Relaxed structures from a DFT study of the etch step PF3(g) → F (on 1 Ga) + PF2 (on 1 Ga and 1 N) (PF3 breaking its P-F bond) on bare GaN(10-10)

They can include metastable forms, forms that only their symmetry keeps from distorting, and reference structures, such as a clean host or a free molecule. Many lattices were held, and may come from another functional. Learned potentials proposed many of the starting structures, and made any amorphous part.

A slab (3 F, 48 Ga, 48 N and 1 P atoms), relaxed in r2SCAN+rVV10 with the first 48 atoms held:
100
Lattice="10.8451 0 0 -4.9375 9.0948 0 0 0 25" pbc="T T F"
N 8.517 0.959 6
N 0.464 2.475 6
N 3.256 3.991 6
N 6.048 5.507 6
N -2.005 7.022 6
N 0.787 8.538 6
Ga 1.319 0.9 6.248
Ga 4.111 2.416 6.248
Ga 6.903 3.932 6.249
Ga -1.15 5.448 6.248
Ga 1.642 6.963 6.248
Ga 4.434 8.479 6.248
Ga 6.825 0.746 6.797
Ga -1.228 2.262 6.797
Ga 1.564 3.777 6.797
Ga 4.356 5.293 6.797
Ga -3.697 6.809 6.797
Ga -0.904 8.325 6.797
N 3.105 0.939 6.881
N 5.897 2.455 6.882
N -2.155 3.97 6.882
N 0.637 5.486 6.881
N 3.429 7.002 6.881
N -4.624 8.518 6.881
N 7.118 0.207 8.729
N -0.935 1.723 8.729
N 1.857 3.238 8.729
N 4.649 4.754 8.729
N -3.404 6.27 8.729
N -0.612 7.786 8.729
Ga -0.011 0.02 8.779
Ga 2.781 1.536 8.779
Ga 5.574 3.052 8.779
Ga -2.48 4.567 8.779
Ga 0.313 6.083 8.779
Ga 3.105 7.599 8.779
N 1.699 0.199 9.649
Ga 8.215 1.515 9.622
N 4.491 1.715 9.649
Ga 0.163 3.03 9.622
N 7.283 3.232 9.65
Ga 2.955 4.546 9.622
N -0.77 4.747 9.649
Ga 5.747 6.062 9.622
N 2.023 6.262 9.649
Ga -2.306 7.577 9.622
N 4.815 7.778 9.649
Ga 0.486 9.093 9.622
Ga 1.394 0.76 11.508
N 8.525 0.972 11.489
Ga 4.184 2.285 11.51
N 0.464 2.474 11.477
Ga 6.981 3.783 11.506
N 3.24 3.993 11.49
Ga -1.075 5.31 11.495
N 6.051 5.502 11.484
Ga 1.723 6.822 11.506
N -2.005 7.023 11.481
Ga 4.506 8.343 11.51
N 0.788 8.535 11.485
Ga -3.719 6.851 12.35
Ga 6.813 0.782 12.353
N 3.089 0.973 12.403
Ga -1.213 2.291 12.4
N 5.882 2.484 12.408
Ga 1.529 3.782 12.4
N -2.156 3.999 12.403
Ga 4.334 5.323 12.354
N 0.612 5.504 12.402
N 3.412 7.029 12.409
Ga -0.931 8.37 12.35
N 6.202 8.547 12.403
N -3.397 6.257 14.247
N -0.608 7.774 14.246
N 7.133 0.183 14.253
Ga 2.807 1.508 14.335
N -0.902 1.706 14.266
Ga 5.589 3.02 14.346
N 1.85 3.202 14.265
Ga 8.32 4.532 14.252
N 4.658 4.728 14.253
Ga 0.364 6.105 14.25
Ga 3.119 7.567 14.346
Ga 5.905 9.076 14.333
Ga 5.348 0.151 14.892
Ga 8.16 1.654 14.887
Ga 2.865 4.669 14.885
Ga 5.659 6.206 14.894
Ga -2.385 7.718 14.932
N 1.691 0.212 15.145
N 7.295 3.237 15.132
N -0.79 4.786 15.081
N 2.008 6.256 15.132
N 4.492 1.723 15.154
N 4.806 7.78 15.152
Ga 0.243 2.879 15.33
P -0.653 4.538 16.703
F -1.411 5.947 17.092
F -1.696 3.763 17.579
F 0.57 4.984 17.577

A slab (3 F, 48 Ga, 48 N and 1 P atoms), relaxed in r2SCAN+rVV10 with the first 48 atoms held:
100
Lattice="10.8451 0 0 -4.9375 9.0948 0 0 0 25" pbc="T T F"
N 8.517 0.959 6
N 0.464 2.475 6
N 3.256 3.991 6
N 6.048 5.507 6
N -2.005 7.022 6
N 0.787 8.538 6
Ga 1.319 0.9 6.248
Ga 4.111 2.416 6.248
Ga 6.903 3.932 6.249
Ga -1.15 5.448 6.248
Ga 1.642 6.963 6.248
Ga 4.434 8.479 6.248
Ga 6.825 0.746 6.797
Ga -1.228 2.262 6.797
Ga 1.564 3.777 6.797
Ga 4.356 5.293 6.797
Ga -3.697 6.809 6.797
Ga -0.904 8.325 6.797
N 3.105 0.939 6.881
N 5.897 2.455 6.882
N -2.155 3.97 6.882
N 0.637 5.486 6.881
N 3.429 7.002 6.881
N -4.624 8.518 6.881
N 7.118 0.207 8.729
N -0.935 1.723 8.729
N 1.857 3.238 8.729
N 4.649 4.754 8.729
N -3.404 6.27 8.729
N -0.612 7.786 8.729
Ga -0.011 0.02 8.779
Ga 2.781 1.536 8.779
Ga 5.574 3.052 8.779
Ga -2.48 4.567 8.779
Ga 0.313 6.083 8.779
Ga 3.105 7.599 8.779
N 1.699 0.199 9.649
Ga 8.215 1.515 9.622
N 4.491 1.715 9.649
Ga 0.163 3.03 9.622
N 7.283 3.232 9.65
Ga 2.955 4.546 9.622
N -0.77 4.747 9.649
Ga 5.747 6.062 9.622
N 2.023 6.262 9.649
Ga -2.306 7.577 9.622
N 4.815 7.778 9.649
Ga 0.486 9.093 9.622
Ga 1.39 0.767 11.491
N 8.522 0.98 11.49
Ga 4.194 2.295 11.49
N 0.459 2.481 11.486
Ga 6.989 3.788 11.516
N 3.234 3.997 11.491
Ga -1.075 5.308 11.503
N 6.057 5.502 11.485
Ga 1.714 6.815 11.518
N -2.002 7.015 11.47
Ga 4.487 8.342 11.491
N 0.786 8.529 11.486
N 3.108 0.95 12.34
N 6.207 8.522 12.34
Ga 6.807 0.776 12.353
Ga -1.224 2.313 12.41
N 5.883 2.483 12.407
Ga 1.517 3.801 12.41
N -2.16 4.024 12.448
Ga 4.342 5.325 12.352
N 0.593 5.519 12.449
Ga -3.691 6.834 12.372
N 3.411 7.029 12.408
Ga -0.929 8.332 12.372
Ga 2.925 1.514 14.191
N 9.913 1.645 14.234
N 1.919 3.192 14.234
Ga 5.832 8.981 14.192
N 7.134 0.183 14.254
Ga 5.598 3.024 14.344
Ga 8.329 4.599 14.326
N 4.661 4.727 14.253
Ga 0.306 6.127 14.329
N -3.381 6.35 14.273
Ga 3.11 7.562 14.347
N -0.69 7.809 14.272
Ga 5.353 0.121 14.899
Ga 8.146 1.67 14.879
Ga 2.864 4.687 14.877
Ga 5.682 6.187 14.901
N 1.569 0.435 15.07
N 7.294 3.257 15.135
N 1.994 6.264 15.138
N 4.517 1.711 15.152
Ga -2.428 7.805 15.232
N 4.801 7.753 15.153
Ga 0.605 2.214 15.293
N -0.847 4.885 15.26
P -0.363 3.994 16.449
F -2.141 7.283 16.906
F -1.524 3.636 17.417
F 0.569 4.771 17.419

A slab (3 F, 48 Ga, 48 N and 1 P atoms), relaxed in r2SCAN+rVV10 with the first 48 atoms held:
100
Lattice="10.8451 0 0 -4.9375 9.0948 0 0 0 25" pbc="T T F"
N 8.517 0.959 6
N 0.464 2.475 6
N 3.256 3.991 6
N 6.048 5.507 6
N -2.005 7.022 6
N 0.787 8.538 6
Ga 1.319 0.9 6.248
Ga 4.111 2.416 6.248
Ga 6.903 3.932 6.249
Ga -1.15 5.448 6.248
Ga 1.642 6.963 6.248
Ga 4.434 8.479 6.248
Ga 6.825 0.746 6.797
Ga -1.228 2.262 6.797
Ga 1.564 3.777 6.797
Ga 4.356 5.293 6.797
Ga -3.697 6.809 6.797
Ga -0.904 8.325 6.797
N 3.105 0.939 6.881
N 5.897 2.455 6.882
N -2.155 3.97 6.882
N 0.637 5.486 6.881
N 3.429 7.002 6.881
N -4.624 8.518 6.881
N 7.118 0.207 8.729
N -0.935 1.723 8.729
N 1.857 3.238 8.729
N 4.649 4.754 8.729
N -3.404 6.27 8.729
N -0.612 7.786 8.729
Ga -0.011 0.02 8.779
Ga 2.781 1.536 8.779
Ga 5.574 3.052 8.779
Ga -2.48 4.567 8.779
Ga 0.313 6.083 8.779
Ga 3.105 7.599 8.779
N 1.699 0.199 9.649
Ga 8.215 1.515 9.622
N 4.491 1.715 9.649
Ga 0.163 3.03 9.622
N 7.283 3.232 9.65
Ga 2.955 4.546 9.622
N -0.77 4.747 9.649
Ga 5.747 6.062 9.622
N 2.023 6.262 9.649
Ga -2.306 7.577 9.622
N 4.815 7.778 9.649
Ga 0.486 9.093 9.622
Ga 1.394 0.758 11.506
N 8.521 0.958 11.481
Ga 4.186 2.276 11.511
N 0.465 2.473 11.48
Ga 6.982 3.785 11.513
N 3.253 3.989 11.482
Ga -1.071 5.299 11.511
N 6.049 5.503 11.481
Ga 1.72 6.82 11.513
N -2.004 7.018 11.48
Ga 4.513 8.336 11.512
N 0.79 8.537 11.482
Ga 7.132 6.837 12.349
Ga -0.919 8.351 12.348
Ga 6.811 0.781 12.352
N 3.089 0.958 12.407
Ga -1.241 2.296 12.362
N 5.88 2.48 12.41
Ga 1.54 3.81 12.362
N 8.674 3.997 12.409
Ga 4.337 5.326 12.352
N 0.62 5.515 12.409
N 3.415 7.029 12.408
N -4.632 8.544 12.413
N 7.131 0.183 14.249
N -0.92 1.704 14.244
N 1.866 3.213 14.244
N 4.662 4.729 14.249
Ga 2.804 1.515 14.315
Ga 5.59 3.021 14.346
Ga -2.45 4.536 14.347
Ga 0.323 6.041 14.347
N -3.39 6.249 14.251
Ga 3.118 7.567 14.345
N -0.603 7.763 14.251
Ga 5.899 9.09 14.332
Ga 5.345 0.146 14.885
Ga 8.14 1.663 14.885
Ga 2.872 4.689 14.882
Ga 5.665 6.208 14.887
Ga -2.386 7.721 14.88
Ga 0.094 3.157 14.966
N 7.28 3.238 15.146
N 2.017 6.266 15.147
N 4.812 7.785 15.145
N 1.693 0.218 15.18
N 4.482 1.72 15.152
N -0.772 4.751 15.163
F 0.595 2.221 16.87
P 1.579 1.076 17.585
F -4.453 9.051 17.698
F 1.286 1.689 19.026

A slab (3 F, 48 Ga, 48 N and 1 P atoms), relaxed in r2SCAN+rVV10 with the first 48 atoms held:
100
Lattice="10.8451 0 0 -4.9375 9.0948 0 0 0 25" pbc="T T F"
N 8.517 0.959 6
N 0.464 2.475 6
N 3.256 3.991 6
N 6.048 5.507 6
N -2.005 7.022 6
N 0.787 8.538 6
Ga 1.319 0.9 6.248
Ga 4.111 2.416 6.248
Ga 6.903 3.932 6.249
Ga -1.15 5.448 6.248
Ga 1.642 6.963 6.248
Ga 4.434 8.479 6.248
Ga 6.825 0.746 6.797
Ga -1.228 2.262 6.797
Ga 1.564 3.777 6.797
Ga 4.356 5.293 6.797
Ga -3.697 6.809 6.797
Ga -0.904 8.325 6.797
N 3.105 0.939 6.881
N 5.897 2.455 6.882
N -2.155 3.97 6.882
N 0.637 5.486 6.881
N 3.429 7.002 6.881
N -4.624 8.518 6.881
N 7.118 0.207 8.729
N -0.935 1.723 8.729
N 1.857 3.238 8.729
N 4.649 4.754 8.729
N -3.404 6.27 8.729
N -0.612 7.786 8.729
Ga -0.011 0.02 8.779
Ga 2.781 1.536 8.779
Ga 5.574 3.052 8.779
Ga -2.48 4.567 8.779
Ga 0.313 6.083 8.779
Ga 3.105 7.599 8.779
N 1.699 0.199 9.649
Ga 8.215 1.515 9.622
N 4.491 1.715 9.649
Ga 0.163 3.03 9.622
N 7.283 3.232 9.65
Ga 2.955 4.546 9.622
N -0.77 4.747 9.649
Ga 5.747 6.062 9.622
N 2.023 6.262 9.649
Ga -2.306 7.577 9.622
N 4.815 7.778 9.649
Ga 0.486 9.093 9.622
Ga 1.402 0.761 11.507
N 8.518 0.957 11.479
Ga 4.189 2.275 11.514
N 0.468 2.474 11.479
Ga 6.983 3.786 11.512
N 3.256 3.99 11.484
Ga -1.068 5.302 11.512
N 6.049 5.503 11.481
Ga 1.72 6.823 11.514
N -1.999 7.021 11.481
Ga 4.509 8.336 11.507
N 0.79 8.539 11.484
Ga -3.71 6.837 12.345
Ga 6.812 0.781 12.36
N 3.09 0.966 12.416
Ga -1.243 2.294 12.353
N 5.883 2.482 12.412
Ga 1.545 3.809 12.36
N -2.168 3.998 12.405
Ga 4.339 5.326 12.354
N 0.625 5.515 12.413
N 3.416 7.031 12.416
Ga -0.92 8.359 12.355
N -4.635 8.541 12.395
N -0.922 1.701 14.232
N -3.39 6.248 14.243
N 7.136 0.187 14.257
Ga 5.595 3.023 14.349
N 1.867 3.214 14.257
Ga -2.461 4.536 14.34
N 4.662 4.733 14.253
Ga 0.328 6.051 14.35
N -0.599 7.765 14.254
Ga -4.931 9.087 14.299
Ga 2.797 1.509 14.352
Ga 3.122 7.573 14.351
Ga 5.347 0.149 14.89
Ga 8.145 1.663 14.91
Ga 0.079 3.173 14.909
Ga 2.873 4.693 14.89
Ga 5.67 6.212 14.881
Ga -2.388 7.725 14.883
N 1.683 0.204 15.158
N 4.488 1.723 15.159
N 7.281 3.244 15.155
N -0.776 4.757 15.156
N 2.021 6.272 15.159
N 4.822 7.795 15.157
F 8.974 0.964 17.13
F 0.204 2.093 17.133
P 10.459 0.705 17.691
F 10.164 1.24 19.139

A slab (3 F, 48 Ga, 48 N and 1 P atoms), relaxed in r2SCAN+rVV10 with the first 48 atoms held:
100
Lattice="10.8451 0 0 -4.9375 9.0948 0 0 0 25" pbc="T T F"
N 8.517 0.959 6
N 0.464 2.475 6
N 3.256 3.991 6
N 6.048 5.507 6
N -2.005 7.022 6
N 0.787 8.538 6
Ga 1.319 0.9 6.248
Ga 4.111 2.416 6.248
Ga 6.903 3.932 6.249
Ga -1.15 5.448 6.248
Ga 1.642 6.963 6.248
Ga 4.434 8.479 6.248
Ga 6.825 0.746 6.797
Ga -1.228 2.262 6.797
Ga 1.564 3.777 6.797
Ga 4.356 5.293 6.797
Ga -3.697 6.809 6.797
Ga -0.904 8.325 6.797
N 3.105 0.939 6.881
N 5.897 2.455 6.882
N -2.155 3.97 6.882
N 0.637 5.486 6.881
N 3.429 7.002 6.881
N -4.624 8.518 6.881
N 7.118 0.207 8.729
N -0.935 1.723 8.729
N 1.857 3.238 8.729
N 4.649 4.754 8.729
N -3.404 6.27 8.729
N -0.612 7.786 8.729
Ga -0.011 0.02 8.779
Ga 2.781 1.536 8.779
Ga 5.574 3.052 8.779
Ga -2.48 4.567 8.779
Ga 0.313 6.083 8.779
Ga 3.105 7.599 8.779
N 1.699 0.199 9.649
Ga 8.215 1.515 9.622
N 4.491 1.715 9.649
Ga 0.163 3.03 9.622
N 7.283 3.232 9.65
Ga 2.955 4.546 9.622
N -0.77 4.747 9.649
Ga 5.747 6.062 9.622
N 2.023 6.262 9.649
Ga -2.306 7.577 9.622
N 4.815 7.778 9.649
Ga 0.486 9.093 9.622
Ga 1.397 0.754 11.511
N 8.515 0.957 11.483
Ga 4.187 2.276 11.509
N 0.465 2.471 11.482
Ga 6.981 3.785 11.513
N 3.256 3.99 11.483
Ga -1.073 5.303 11.51
N 6.049 5.502 11.481
Ga 1.719 6.823 11.512
N -2.004 7.02 11.479
Ga 4.513 8.336 11.512
N 0.789 8.538 11.482
Ga 6.806 0.775 12.363
N 3.095 0.965 12.408
Ga 9.599 2.292 12.353
N 5.878 2.478 12.413
Ga 1.542 3.813 12.351
N -2.17 3.996 12.406
Ga 4.338 5.33 12.353
N 0.621 5.514 12.407
Ga -3.714 6.841 12.35
N 3.414 7.031 12.41
Ga -0.919 8.354 12.355
N -4.638 8.545 12.412
N 1.869 3.215 14.249
N 7.452 6.245 14.247
N -0.602 7.762 14.241
N 7.129 0.184 14.257
Ga 2.796 1.507 14.323
N -0.922 1.698 14.252
Ga 5.588 3.023 14.337
Ga -2.465 4.538 14.34
N 4.66 4.731 14.25
Ga 0.325 6.054 14.343
Ga 3.123 7.572 14.347
Ga -4.929 9.086 14.35
Ga 5.359 0.106 14.933
Ga 8.135 1.662 14.891
Ga 0.08 3.179 14.889
Ga 2.87 4.699 14.88
Ga 5.667 6.209 14.889
Ga -2.385 7.721 14.883
N 7.278 3.239 15.14
N -0.776 4.754 15.148
N 2.016 6.273 15.146
N 1.705 0.208 15.153
N 4.483 1.721 15.16
N 4.814 7.785 15.153
F 0.247 9.07 17.053
P 4.322 1.342 17.589
F 5.557 2.313 17.647
F 4.495 0.836 19.093
